Relaxed structures from a DFT study of Mn on Ir's site at the 1/2⟨110⟩ edge dislocation in Ir (Fm-3m)

They can include metastable forms and reference structures, such as a clean host or a free molecule. Learned potentials proposed many of the starting structures, and made any amorphous part.

The defect in the dipole's cell (Ir743Mn, net moment 2 μB), relaxed in PBEsol with the first 504 atoms held:
744
Lattice="42.242 0 0 0.0701 26.5451 2.3458 0 0 9.383" pbc="T T T"
Ir 19.674 1.133 0.743
Ir 2.668 1.22 0.73
Ir 16.853 1.278 0.72
Ir 5.489 1.352 0.706
Ir 8.315 1.439 0.677
Ir 11.181 1.449 0.669
Ir 14.026 1.4 0.69
Ir 28.224 7.383 0.734
Ir 30.926 7.353 0.733
Ir 33.63 7.372 0.733
Ir 36.332 7.435 0.734
Ir 25.526 7.457 0.736
Ir 39.026 7.532 0.736
Ir 22.84 7.565 0.741
Ir 41.702 7.654 0.747
Ir 25.286 0.861 0.784
Ir 22.484 0.992 0.763
Ir 39.303 0.955 0.769
Ir 42.103 1.085 0.75
Ir 20.177 7.7 0.76
Ir 2.107 7.796 0.775
Ir 17.555 7.863 0.803
Ir 4.707 7.96 0.83
Ir 7.276 8.044 0.896
Ir 9.841 8.022 0.949
Ir 12.414 8.031 0.931
Ir 14.977 8.009 0.867
Ir 6.8 3.602 1.431
Ir 9.733 3.622 1.377
Ir 12.665 3.618 1.392
Ir 26.747 3.003 1.547
Ir 23.969 3.109 1.533
Ir 37.836 3.08 1.538
Ir 21.181 3.238 1.515
Ir 40.616 3.198 1.523
Ir 1.162 3.329 1.503
Ir 18.383 3.382 1.49
Ir 3.962 3.468 1.474
Ir 15.565 3.534 1.456
Ir 24.257 9.728 1.515
Ir 40.283 9.813 1.522
Ir 0.686 9.95 1.541
Ir 21.604 9.854 1.529
Ir 29.52 2.937 1.554
Ir 32.292 2.931 1.555
Ir 35.063 2.984 1.55
Ir 18.97 10.005 1.554
Ir 3.313 10.1 1.57
Ir 5.931 10.223 1.606
Ir 13.737 10.248 1.623
Ir 16.351 10.158 1.589
Ir 8.541 10.271 1.633
Ir 11.137 10.272 1.638
Ir 19.172 16.71 1.567
Ir 3.149 16.787 1.577
Ir 16.514 16.827 1.579
Ir 5.818 16.881 1.584
Ir 8.494 16.936 1.588
Ir 11.169 16.945 1.59
Ir 13.844 16.908 1.586
Ir 8.284 5.759 2.011
Ir 11.192 5.761 1.983
Ir 14.15 5.728 2.069
Ir 17.116 5.632 2.23
Ir 5.264 5.703 2.182
Ir 30.916 5.138 2.314
Ir 25.435 5.249 2.306
Ir 28.178 5.171 2.312
Ir 33.652 5.159 2.313
Ir 36.393 5.227 2.308
Ir 39.138 5.327 2.3
Ir 22.684 5.359 2.296
Ir 41.892 5.447 2.288
Ir 19.923 5.49 2.277
Ir 2.424 5.579 2.26
Ir 22.99 12.017 2.301
Ir 41.544 12.115 2.315
Ir 20.355 12.164 2.323
Ir 1.937 12.261 2.339
Ir 20.597 18.867 2.339
Ir 21.048 25.434 2.341
Ir 40.864 25.39 2.347
Ir 1.424 25.523 2.329
Ir 4.221 25.648 2.309
Ir 18.241 25.573 2.321
Ir 7.017 25.749 2.291
Ir 15.44 25.696 2.301
Ir 9.823 25.798 2.282
Ir 12.638 25.779 2.285
Ir 17.726 12.317 2.352
Ir 4.569 12.395 2.368
Ir 15.094 12.433 2.383
Ir 7.204 12.476 2.398
Ir 9.835 12.503 2.415
Ir 12.462 12.49 2.409
Ir 1.739 18.95 2.353
Ir 17.926 18.993 2.353
Ir 4.428 19.056 2.357
Ir 7.128 19.131 2.358
Ir 15.235 19.091 2.356
Ir 9.832 19.166 2.358
Ir 12.534 19.152 2.358
Ir 6.901 1.404 3.036
Ir 12.611 1.437 3.022
Ir 9.741 1.451 3.015
Ir 23.885 0.924 3.119
Ir 40.702 1.019 3.105
Ir 21.08 1.062 3.099
Ir 1.263 1.153 3.086
Ir 18.266 1.205 3.077
Ir 4.078 1.289 3.065
Ir 15.44 1.345 3.052
Ir 26.874 7.415 3.08
Ir 29.575 7.362 3.079
Ir 32.278 7.357 3.079
Ir 34.981 7.399 3.079
Ir 24.181 7.507 3.083
Ir 37.68 7.48 3.08
Ir 21.505 7.63 3.094
Ir 40.367 7.59 3.086
Ir 0.788 7.722 3.104
Ir 18.86 7.777 3.123
Ir 3.413 7.877 3.145
Ir 21.742 14.33 3.109
Ir 0.554 14.429 3.126
Ir 19.109 14.479 3.132
Ir 3.196 14.561 3.144
Ir 16.465 14.604 3.149
Ir 19.435 21.139 3.143
Ir 2.979 21.211 3.135
Ir 5.723 21.307 3.128
Ir 13.938 21.339 3.125
Ir 16.682 21.254 3.132
Ir 8.463 21.368 3.123
Ir 11.2 21.38 3.123
Ir 16.264 7.949 3.179
Ir 5.994 8.019 3.209
Ir 13.695 8.034 3.247
Ir 5.849 14.661 3.157
Ir 8.505 14.715 3.168
Ir 11.159 14.723 3.171
Ir 13.813 14.687 3.163
Ir 8.557 8.041 3.273
Ir 11.129 8.018 3.297
Ir 8.262 3.624 3.741
Ir 11.193 3.619 3.722
Ir 19.783 3.308 3.849
Ir 2.56 3.398 3.836
Ir 5.374 3.54 3.803
Ir 16.979 3.456 3.82
Ir 14.134 3.597 3.773
Ir 30.906 2.926 3.9
Ir 28.134 2.964 3.897
Ir 33.677 2.951 3.899
Ir 36.449 3.028 3.89
Ir 25.36 3.052 3.886
Ir 39.225 3.137 3.877
Ir 22.576 3.172 3.871
Ir 42.009 3.262 3.859
Ir 25.59 9.676 3.856
Ir 22.928 9.787 3.867
Ir 38.954 9.752 3.861
Ir 20.285 9.927 3.886
Ir 41.608 9.879 3.876
Ir 2.001 10.024 3.9
Ir 17.659 10.085 3.916
Ir 4.623 10.17 3.934
Ir 20.495 16.641 3.904
Ir 1.818 16.728 3.917
Ir 4.482 16.838 3.927
Ir 17.845 16.773 3.92
Ir 7.156 16.914 3.933
Ir 9.832 16.946 3.935
Ir 12.507 16.933 3.934
Ir 15.18 16.873 3.929
Ir 1.507 23.342 3.911
Ir 20.944 23.258 3.926
Ir 18.154 23.39 3.906
Ir 4.286 23.459 3.897
Ir 7.058 23.548 3.886
Ir 15.374 23.501 3.892
Ir 9.83 23.593 3.882
Ir 12.601 23.575 3.884
Ir 15.043 10.213 3.953
Ir 7.238 10.257 3.968
Ir 9.84 10.274 3.984
Ir 12.435 10.265 3.979
Ir 9.744 5.763 4.33
Ir 6.777 5.737 4.43
Ir 12.648 5.752 4.35
Ir 15.676 5.691 4.517
Ir 24.061 5.301 4.647
Ir 37.765 5.274 4.65
Ir 21.305 5.423 4.634
Ir 40.514 5.385 4.641
Ir 1.031 5.513 4.623
Ir 3.833 5.646 4.58
Ir 18.526 5.561 4.604
Ir 5.619 25.703 4.646
Ir 14.04 25.745 4.637
Ir 8.418 25.781 4.63
Ir 11.232 25.798 4.628
Ir 29.547 5.148 4.66
Ir 32.284 5.142 4.66
Ir 26.807 5.205 4.655
Ir 35.022 5.188 4.657
Ir 21.671 12.089 4.657
Ir 0.62 12.187 4.672
Ir 19.04 12.241 4.683
Ir 3.253 12.332 4.699
Ir 5.886 12.443 4.729
Ir 16.41 12.382 4.713
Ir 13.778 12.468 4.744
Ir 19.265 18.933 4.693
Ir 3.081 19.006 4.701
Ir 16.582 19.046 4.701
Ir 5.777 19.098 4.703
Ir 13.885 19.127 4.703
Ir 8.48 19.154 4.704
Ir 11.183 19.165 4.704
Ir 22.454 25.363 4.698
Ir 19.644 25.504 4.677
Ir 42.266 25.457 4.684
Ir 2.823 25.587 4.665
Ir 16.84 25.638 4.656
Ir 8.52 12.495 4.755
Ir 11.148 12.501 4.761
Ir 19.675 1.132 5.434
Ir 42.103 1.085 5.442
Ir 2.668 1.22 5.422
Ir 16.853 1.279 5.411
Ir 5.489 1.353 5.398
Ir 8.315 1.439 5.369
Ir 11.181 1.449 5.36
Ir 14.027 1.4 5.381
Ir 28.224 7.383 5.425
Ir 30.926 7.353 5.424
Ir 33.63 7.372 5.425
Ir 36.332 7.435 5.425
Ir 25.526 7.457 5.427
Ir 39.026 7.532 5.428
Ir 22.84 7.565 5.433
Ir 41.702 7.653 5.439
Ir 25.286 0.861 5.475
Ir 22.484 0.992 5.455
Ir 39.303 0.955 5.46
Ir 20.177 7.7 5.451
Ir 2.107 7.796 5.467
Ir 17.555 7.863 5.494
Ir 4.706 7.96 5.521
Ir 20.427 14.406 5.467
Ir 1.874 14.498 5.481
Ir 17.789 14.546 5.487
Ir 4.521 14.617 5.497
Ir 7.177 14.694 5.509
Ir 9.832 14.725 5.517
Ir 12.485 14.711 5.514
Ir 15.139 14.652 5.502
Ir 20.814 21.075 5.497
Ir 1.604 21.155 5.486
Ir 18.057 21.2 5.483
Ir 4.352 21.263 5.477
Ir 7.094 21.343 5.471
Ir 15.309 21.3 5.474
Ir 9.832 21.38 5.468
Ir 12.568 21.366 5.469
Ir 7.276 8.044 5.588
Ir 9.841 8.022 5.641
Ir 12.414 8.031 5.622
Ir 14.977 8.009 5.559
Ir 15.564 3.534 6.148
Ir 6.8 3.602 6.122
Ir 9.733 3.622 6.068
Ir 12.665 3.618 6.084
Ir 29.52 2.937 6.245
Ir 32.292 2.931 6.246
Ir 26.747 3.003 6.238
Ir 35.063 2.984 6.241
Ir 23.969 3.109 6.225
Ir 37.836 3.08 6.229
Ir 21.181 3.238 6.207
Ir 40.616 3.198 6.214
Ir 1.162 3.329 6.194
Ir 18.384 3.381 6.181
Ir 3.962 3.468 6.166
Ir 24.257 9.728 6.206
Ir 40.283 9.813 6.213
Ir 0.686 9.95 6.232
Ir 21.604 9.854 6.221
Ir 18.97 10.005 6.245
Ir 2.897 23.403 6.249
Ir 16.763 23.449 6.244
Ir 5.673 23.508 6.236
Ir 13.988 23.544 6.232
Ir 8.444 23.577 6.229
Ir 11.215 23.592 6.228
Ir 3.313 10.1 6.262
Ir 5.931 10.223 6.298
Ir 13.737 10.248 6.314
Ir 16.351 10.158 6.28
Ir 8.541 10.271 6.324
Ir 11.137 10.272 6.33
Ir 19.172 16.71 6.259
Ir 3.149 16.787 6.269
Ir 16.514 16.827 6.271
Ir 5.818 16.881 6.276
Ir 8.494 16.936 6.28
Ir 11.169 16.945 6.281
Ir 13.844 16.908 6.277
Ir 22.343 23.187 6.283
Ir 0.115 23.28 6.266
Ir 19.548 23.326 6.261
Ir 8.284 5.759 6.702
Ir 11.192 5.761 6.675
Ir 14.15 5.728 6.76
Ir 17.116 5.632 6.922
Ir 5.264 5.703 6.873
Ir 30.916 5.138 7.006
Ir 25.435 5.249 6.998
Ir 28.178 5.17 7.004
Ir 33.652 5.159 7.005
Ir 36.393 5.227 7
Ir 39.138 5.327 6.992
Ir 22.684 5.359 6.987
Ir 41.892 5.447 6.98
Ir 19.923 5.49 6.968
Ir 2.424 5.579 6.952
Ir 22.99 12.017 6.993
Ir 41.544 12.115 7.006
Ir 20.355 12.164 7.015
Ir 1.936 12.261 7.031
Ir 17.726 12.317 7.043
Ir 20.597 18.867 7.031
Ir 1.739 18.95 7.044
Ir 17.926 18.993 7.044
Ir 4.428 19.056 7.048
Ir 7.128 19.131 7.049
Ir 15.235 19.091 7.048
Ir 9.832 19.166 7.05
Ir 12.534 19.152 7.049
Ir 21.048 25.434 7.033
Ir 40.864 25.39 7.039
Ir 1.424 25.523 7.02
Ir 4.221 25.648 7.001
Ir 18.241 25.573 7.013
Ir 7.017 25.749 6.983
Ir 15.441 25.696 6.992
Ir 9.823 25.798 6.973
Ir 12.638 25.779 6.977
Ir 4.569 12.395 7.059
Ir 15.094 12.433 7.075
Ir 7.204 12.476 7.089
Ir 9.835 12.503 7.106
Ir 12.462 12.49 7.101
Ir 15.44 1.345 7.743
Ir 6.901 1.405 7.728
Ir 12.611 1.437 7.714
Ir 9.741 1.451 7.706
Ir 23.885 0.924 7.811
Ir 40.702 1.019 7.797
Ir 21.08 1.062 7.791
Ir 1.264 1.153 7.778
Ir 18.266 1.205 7.769
Ir 4.078 1.289 7.756
Ir 26.874 7.415 7.772
Ir 29.575 7.362 7.77
Ir 32.278 7.357 7.77
Ir 34.981 7.399 7.771
Ir 24.181 7.507 7.775
Ir 37.68 7.48 7.772
Ir 21.505 7.63 7.786
Ir 40.367 7.59 7.777
Ir 0.788 7.722 7.796
Ir 18.86 7.777 7.815
Ir 3.413 7.877 7.837
Ir 21.742 14.33 7.801
Ir 0.554 14.429 7.817
Ir 19.109 14.479 7.824
Ir 3.196 14.561 7.835
Ir 16.465 14.604 7.841
Ir 5.849 14.661 7.849
Ir 19.435 21.139 7.835
Ir 2.979 21.211 7.827
Ir 5.723 21.307 7.819
Ir 13.938 21.339 7.817
Ir 16.682 21.254 7.824
Ir 8.463 21.368 7.815
Ir 11.2 21.38 7.814
Ir 16.264 7.949 7.87
Ir 5.994 8.019 7.9
Ir 13.695 8.034 7.938
Ir 8.505 14.715 7.86
Ir 11.159 14.723 7.863
Ir 13.813 14.687 7.855
Ir 8.558 8.041 7.964
Ir 11.129 8.018 7.988
Ir 8.262 3.625 8.433
Ir 11.194 3.619 8.413
Ir 19.783 3.308 8.541
Ir 2.56 3.398 8.527
Ir 5.374 3.54 8.494
Ir 16.979 3.456 8.511
Ir 14.134 3.597 8.465
Ir 25.59 9.676 8.547
Ir 30.906 2.926 8.592
Ir 28.134 2.964 8.589
Ir 33.677 2.951 8.591
Ir 36.449 3.028 8.582
Ir 25.359 3.052 8.578
Ir 39.225 3.137 8.568
Ir 22.576 3.172 8.562
Ir 42.009 3.262 8.551
Ir 22.928 9.787 8.558
Ir 38.954 9.752 8.553
Ir 20.285 9.927 8.577
Ir 41.608 9.879 8.567
Ir 2.001 10.024 8.591
Ir 17.659 10.085 8.608
Ir 4.623 10.17 8.625
Ir 15.043 10.213 8.644
Ir 20.495 16.641 8.596
Ir 1.818 16.728 8.609
Ir 4.482 16.838 8.619
Ir 17.845 16.773 8.612
Ir 7.156 16.914 8.624
Ir 9.832 16.946 8.627
Ir 12.507 16.933 8.625
Ir 15.18 16.873 8.62
Ir 1.507 23.342 8.603
Ir 20.944 23.258 8.617
Ir 18.154 23.39 8.598
Ir 4.286 23.459 8.588
Ir 7.058 23.548 8.577
Ir 15.374 23.501 8.583
Ir 9.83 23.593 8.574
Ir 12.601 23.575 8.575
Ir 7.238 10.257 8.659
Ir 9.84 10.274 8.675
Ir 12.435 10.265 8.671
Ir 9.744 5.764 9.022
Ir 12.648 5.752 9.041
Ir 6.776 5.737 9.122
Ir 15.676 5.691 9.209
Ir 26.807 5.205 9.347
Ir 35.022 5.188 9.348
Ir 24.061 5.301 9.339
Ir 37.765 5.274 9.342
Ir 21.305 5.423 9.326
Ir 40.515 5.385 9.332
Ir 1.031 5.513 9.315
Ir 3.833 5.646 9.271
Ir 18.526 5.561 9.295
Ir 21.671 12.089 9.349
Ir 16.84 25.638 9.348
Ir 5.619 25.703 9.337
Ir 14.04 25.745 9.329
Ir 8.418 25.781 9.322
Ir 11.232 25.798 9.319
Ir 29.547 5.148 9.351
Ir 32.284 5.142 9.352
Ir 0.62 12.187 9.363
Ir 19.04 12.241 9.374
Ir 3.253 12.332 9.39
Ir 5.886 12.443 9.421
Ir 16.41 12.382 9.404
Ir 8.52 12.495 9.446
Ir 13.777 12.468 9.436
Ir 19.265 18.933 9.385
Ir 3.081 19.006 9.393
Ir 16.582 19.046 9.392
Ir 5.777 19.098 9.395
Ir 13.885 19.127 9.395
Ir 8.48 19.154 9.395
Ir 11.183 19.165 9.395
Ir 22.454 25.363 9.389
Ir 19.644 25.504 9.369
Ir 42.266 25.457 9.375
Ir 2.823 25.587 9.356
Ir 11.148 12.501 9.452
Ir 20.427 14.406 10.159
Ir 1.874 14.498 10.172
Ir 17.789 14.546 10.179
Ir 4.521 14.617 10.188
Ir 7.177 14.694 10.201
Ir 9.832 14.725 10.209
Ir 12.485 14.711 10.206
Ir 15.139 14.652 10.194
Ir 20.814 21.075 10.189
Ir 1.604 21.155 10.178
Ir 18.057 21.2 10.175
Ir 4.352 21.263 10.168
Ir 7.094 21.343 10.162
Ir 15.309 21.3 10.166
Ir 9.832 21.38 10.16
Ir 12.568 21.366 10.161
Ir 2.897 23.403 10.941
Ir 16.763 23.449 10.936
Ir 5.673 23.508 10.928
Ir 13.988 23.544 10.924
Ir 8.444 23.577 10.92
Ir 11.215 23.592 10.92
Ir 22.343 23.187 10.975
Ir 0.115 23.28 10.957
Ir 19.548 23.326 10.952
Ir 30.898 0.717 0.809
Ir 33.708 0.747 0.804
Ir 28.09 0.758 0.8
Ir 36.504 0.832 0.787
Ir 32.252 16.259 1.447
Ir 26.924 9.634 1.506
Ir 29.598 9.58 1.502
Ir 32.273 9.575 1.501
Ir 34.949 9.615 1.505
Ir 37.622 9.698 1.511
Ir 27.057 16.297 1.474
Ir 29.666 16.257 1.451
Ir 34.85 16.274 1.472
Ir 24.44 16.41 1.513
Ir 37.467 16.377 1.51
Ir 40.092 16.523 1.543
Ir 21.815 16.567 1.546
Ir 0.49 16.665 1.564
Ir 30.975 18.513 2.1
Ir 25.831 18.548 2.245
Ir 28.402 18.483 2.179
Ir 33.524 18.46 2.169
Ir 36.084 18.516 2.25
Ir 28.289 11.823 2.271
Ir 30.942 11.792 2.264
Ir 33.597 11.807 2.27
Ir 25.636 11.899 2.284
Ir 36.252 11.873 2.282
Ir 38.903 11.981 2.297
Ir 23.238 18.715 2.305
Ir 38.673 18.675 2.305
Ir 41.309 18.822 2.339
Ir 29.528 25.069 2.413
Ir 32.397 25.066 2.418
Ir 35.227 25.127 2.391
Ir 26.692 25.153 2.389
Ir 23.865 25.29 2.363
Ir 38.051 25.254 2.367
Ir 29.637 14.026 3.024
Ir 32.262 14.009 3.029
Ir 27.005 14.075 3.047
Ir 34.892 14.053 3.045
Ir 26.687 0.804 3.138
Ir 35.108 0.784 3.142
Ir 37.903 0.891 3.123
Ir 37.527 14.146 3.075
Ir 24.372 14.18 3.079
Ir 40.16 14.286 3.103
Ir 0.226 21.094 3.146
Ir 29.491 0.731 3.152
Ir 32.305 0.724 3.154
Ir 36.883 20.832 3.227
Ir 25.017 20.865 3.219
Ir 22.201 21.006 3.164
Ir 39.702 20.965 3.169
Ir 30.962 20.747 3.448
Ir 28.018 20.78 3.391
Ir 33.866 20.755 3.4
Ir 28.261 9.602 3.85
Ir 30.935 9.572 3.847
Ir 33.611 9.588 3.849
Ir 30.955 16.249 3.798
Ir 25.747 16.343 3.84
Ir 28.359 16.266 3.807
Ir 33.549 16.251 3.809
Ir 36.16 16.313 3.839
Ir 36.286 9.652 3.853
Ir 38.779 16.448 3.875
Ir 23.128 16.488 3.877
Ir 41.411 16.595 3.901
Ir 40.963 23.214 3.93
Ir 29.498 22.894 4.047
Ir 35.334 22.931 3.99
Ir 26.57 22.96 3.986
Ir 23.744 23.113 3.951
Ir 38.165 23.076 3.956
Ir 32.417 22.891 4.052
Ir 29.675 18.495 4.494
Ir 32.245 18.486 4.495
Ir 29.615 11.802 4.612
Ir 32.269 11.797 4.611
Ir 34.925 11.834 4.621
Ir 26.961 11.855 4.623
Ir 37.579 11.922 4.635
Ir 24.311 11.954 4.638
Ir 27.112 18.5 4.554
Ir 34.804 18.477 4.563
Ir 24.537 18.626 4.623
Ir 37.376 18.589 4.624
Ir 40.224 12.046 4.651
Ir 21.923 18.795 4.671
Ir 39.986 18.752 4.671
Ir 0.4 18.889 4.693
Ir 28.109 25.101 4.749
Ir 25.279 25.217 4.72
Ir 36.639 25.186 4.724
Ir 39.46 25.323 4.702
Ir 30.96 25.066 4.767
Ir 33.816 25.088 4.753
Ir 28.32 14.044 5.378
Ir 30.948 14.015 5.369
Ir 33.577 14.028 5.38
Ir 25.688 14.12 5.409
Ir 36.21 14.092 5.406
Ir 38.843 14.214 5.436
Ir 23.057 14.253 5.44
Ir 30.898 0.719 5.501
Ir 33.708 0.748 5.496
Ir 28.088 0.76 5.492
Ir 36.505 0.834 5.479
Ir 41.477 14.359 5.461
Ir 23.604 20.935 5.53
Ir 38.296 20.898 5.537
Ir 41.089 21.03 5.501
Ir 26.492 20.816 5.643
Ir 35.396 20.793 5.656
Ir 32.401 20.744 5.796
Ir 29.508 20.762 5.784
Ir 32.25 16.243 6.146
Ir 29.659 16.252 6.149
Ir 26.925 9.636 6.199
Ir 29.597 9.581 6.193
Ir 32.273 9.577 6.192
Ir 34.95 9.616 6.197
Ir 37.621 9.7 6.203
Ir 27.055 16.296 6.169
Ir 34.853 16.271 6.171
Ir 24.438 16.41 6.205
Ir 37.466 16.377 6.205
Ir 40.092 16.523 6.235
Ir 21.814 16.567 6.238
Ir 0.49 16.665 6.256
Ir 25.152 23.037 6.313
Ir 36.755 23.005 6.318
Ir 39.565 23.146 6.287
Ir 28.017 22.91 6.365
Ir 30.961 22.896 6.405
Ir 33.885 22.894 6.372
Ir 30.968 18.493 6.842
Ir 25.829 18.549 6.936
Ir 28.399 18.488 6.868
Ir 33.507 18.455 6.902
Ir 36.077 18.523 6.938
Ir 28.29 11.828 6.964
Ir 30.942 11.792 6.956
Ir 33.596 11.807 6.962
Ir 25.636 11.9 6.976
Ir 36.251 11.877 6.976
Ir 38.903 11.982 6.989
Ir 23.238 18.715 6.996
Ir 38.67 18.674 6.995
Ir 41.308 18.823 7.03
Ir 29.527 25.075 7.107
Ir 32.398 25.068 7.109
Ir 35.228 25.13 7.085
Ir 26.693 25.153 7.079
Ir 23.865 25.29 7.054
Ir 38.051 25.254 7.059
Ir 29.634 14.021 7.716
Ir 32.261 14.02 7.718
Ir 34.894 14.048 7.736
Ir 27.005 14.077 7.739
Ir 29.492 0.73 7.843
Ir 32.305 0.725 7.846
Ir 26.688 0.804 7.83
Ir 35.107 0.784 7.833
Ir 37.903 0.891 7.815
Ir 37.527 14.149 7.768
Ir 24.372 14.182 7.771
Ir 40.16 14.287 7.795
Ir 0.226 21.094 7.838
Ir 36.876 20.836 7.92
Ir 25.016 20.866 7.91
Ir 22.201 21.006 7.856
Ir 39.701 20.964 7.861
Ir 30.95 20.74 8.146
Ir 28.03 20.784 8.085
Ir 33.876 20.755 8.091
Ir 28.261 9.602 8.541
Ir 30.935 9.573 8.538
Ir 33.611 9.589 8.54
Ir 36.286 9.653 8.545
Ir 25.75 16.344 8.532
Ir 28.365 16.269 8.499
Ir 30.969 16.26 8.492
Ir 33.54 16.25 8.505
Ir 36.154 16.319 8.531
Ir 38.776 16.45 8.566
Ir 23.13 16.49 8.568
Ir 41.409 16.596 8.593
Ir 23.744 23.113 8.643
Ir 38.164 23.076 8.647
Ir 40.962 23.214 8.621
Ir 29.496 22.901 8.746
Ir 32.416 22.88 8.746
Ir 35.333 22.936 8.687
Ir 26.573 22.96 8.677
Ir 27.126 18.504 9.245
Ir 29.723 18.49 9.183
Mn 32.243 18.494 9.187
Ir 34.75 18.476 9.247
Ir 29.616 11.802 9.305
Ir 32.269 11.799 9.303
Ir 34.924 11.835 9.314
Ir 26.962 11.856 9.315
Ir 37.579 11.922 9.327
Ir 24.311 11.954 9.33
Ir 40.225 12.046 9.343
Ir 24.548 18.628 9.314
Ir 37.361 18.594 9.316
Ir 21.928 18.795 9.363
Ir 39.976 18.752 9.362
Ir 0.395 18.889 9.385
Ir 28.107 25.103 9.442
Ir 33.814 25.086 9.444
Ir 25.279 25.217 9.411
Ir 36.641 25.188 9.416
Ir 39.46 25.323 9.394
Ir 30.965 25.066 9.458
Ir 28.323 14.046 10.07
Ir 30.95 14.02 10.059
Ir 33.575 14.03 10.071
Ir 25.689 14.121 10.101
Ir 36.21 14.093 10.097
Ir 38.843 14.215 10.127
Ir 23.058 14.254 10.132
Ir 41.477 14.358 10.152
Ir 23.604 20.935 10.222
Ir 38.296 20.898 10.227
Ir 41.089 21.03 10.192
Ir 26.483 20.814 10.328
Ir 35.404 20.785 10.345
Ir 32.405 20.703 10.457
Ir 29.504 20.757 10.476
Ir 25.152 23.038 11.004
Ir 36.756 23.003 11.009
Ir 39.565 23.146 10.978
Ir 28.011 22.906 11.056
Ir 30.971 22.889 11.09
Ir 33.884 22.888 11.061
